Relaxed structures: Sc2NiAl4Ge2

In Sc2NiAl4Ge2, every Ni atom was replaced by Pd, Pt or Au. Each began in the structure of Sc2NiAl4Ge2, and the atoms and the lattice relaxed within its symmetry.

Sc2NiAl4Ge2 (I4/mmm), relaxed in PBEsol (VASP):
{"group": "I4/mmm", "cell": {"a": 4.009, "c": 18.663}, "sites": [["Al", "8g", 0, 0.5, 0.0705], ["Ge", "4e", 0, 0, 0.3308], ["Ni", "2a", 0, 0, 0], ["Sc", "4e", 0, 0, 0.1864]]}

Sc2PdAl4Ge2 (I4/mmm), relaxed in PBEsol (VASP):
{"group": "I4/mmm", "cell": {"a": 4.088, "c": 18.907}, "sites": [["Al", "8g", 0, 0.5, 0.075], ["Ge", "4e", 0, 0, 0.3294], ["Pd", "2a", 0, 0, 0], ["Sc", "4e", 0, 0, 0.1871]]}

Sc2PtAl4Ge2 (I4/mmm), relaxed in PBEsol (VASP):
{"group": "I4/mmm", "cell": {"a": 4.102, "c": 18.896}, "sites": [["Al", "8g", 0, 0.5, 0.0749], ["Ge", "4e", 0, 0, 0.3296], ["Pt", "2a", 0, 0, 0], ["Sc", "4e", 0, 0, 0.1873]]}

Sc2AuAl4Ge2 (I4/mmm), relaxed in PBEsol (VASP):
{"group": "I4/mmm", "cell": {"a": 4.087, "c": 19.398}, "sites": [["Al", "8g", 0, 0.5, 0.0786], ["Au", "2a", 0, 0, 0], ["Ge", "4e", 0, 0, 0.3301], ["Sc", "4e", 0, 0, 0.1921]]}

Sc2AuAl4Ge2 (I4/mmm), held on the lattice of Sc2NiAl4Ge2, relaxed in r2SCAN (VASP):
{"group": "I4/mmm", "cell": {"a": 4.026, "c": 18.711}, "sites": [["Al", "8g", 0, 0.5, 0.0786], ["Au", "2a", 0, 0, 0], ["Ge", "4e", 0, 0, 0.3311], ["Sc", "4e", 0, 0, 0.1916]]}

Sc2AuAl4Ge2 (I4/mmm), held on the lattice of Sc2NiAl4Ge2, relaxed in PBEsol (VASP):
{"group": "I4/mmm", "cell": {"a": 4.009, "c": 18.663}, "sites": [["Al", "8g", 0, 0.5, 0.0793], ["Au", "2a", 0, 0, 0], ["Ge", "4e", 0, 0, 0.3296], ["Sc", "4e", 0, 0, 0.1911]]}
